Trigonal Pb3TaSn2O9 from first principles

Pb3TaSn2O9 was built from Ba3TaTi2O9 (P-3m1; itself a constructed crystal) by replacing Ba by Pb, then replacing Ti by Sn.

The geometry is from r2SCAN (VASP, 520 eV cutoff) under symmetry constraints. Values from the machine-learned potential MACE-MPA-0 follow a separate relaxation.

Computing times, on virtual CPUs of a shared AMD EPYC server
Method | k-points | One run
r2SCAN (VASP) | 7×7×5 | 3.3 min on 6 CPUs
MVS (VASP) | 7×7×5 | 3.8 min on 4 CPUs
MACE-MPA-0 | n/a | under 1 s on 1 CPU
One run is the wall time to compute the 15-atom cell from scratch, at fixed geometry with those k-points, plus any analysis of its bands, orbitals and charges, which differs between methods.

A machine-learned potential finds that this structure, once disturbed, distorts and gains at least 41 meV per atom. The density of states is a broadened average over interpolated bands, and can be 20% or more from the value at the Fermi level itself.

The crystal is trigonal (P-3m1). Its primitive cell in extended XYZ format, in Å:
15
Lattice="5.8172 0 0 -2.9086 5.0379 0 0 0 7.083" pbc="T T T"
O 2.909 0 0
O -1.454 2.519 0
O 1.454 2.519 0
O -1.503 4.226 4.696
O 4.411 0.812 2.387
O 0 1.623 4.696
O 2.909 3.415 2.387
O 1.503 4.226 4.696
O 1.406 0.812 2.387
Sn 0 3.359 5.843
Sn 2.909 1.679 1.24
Pb 0 0 0
Pb 0 3.359 2.143
Pb 2.909 1.679 4.94
Ta 0 0 3.542

At 0 K, MACE-MPA-0 finds it unstable, with imaginary vibration at the zone centre (down to 69i cm⁻¹).

Formation energy (eV/atom): r2SCAN gives −1.800, MACE-MPA-0 gives −1.784
Volume per atom (Å³): r2SCAN gives 13.84, MACE-MPA-0 gives 14.19
Density of states within 0.4 eV of E_F (states/eV per atom): r2SCAN gives 0.27

It has no band gap in r2SCAN.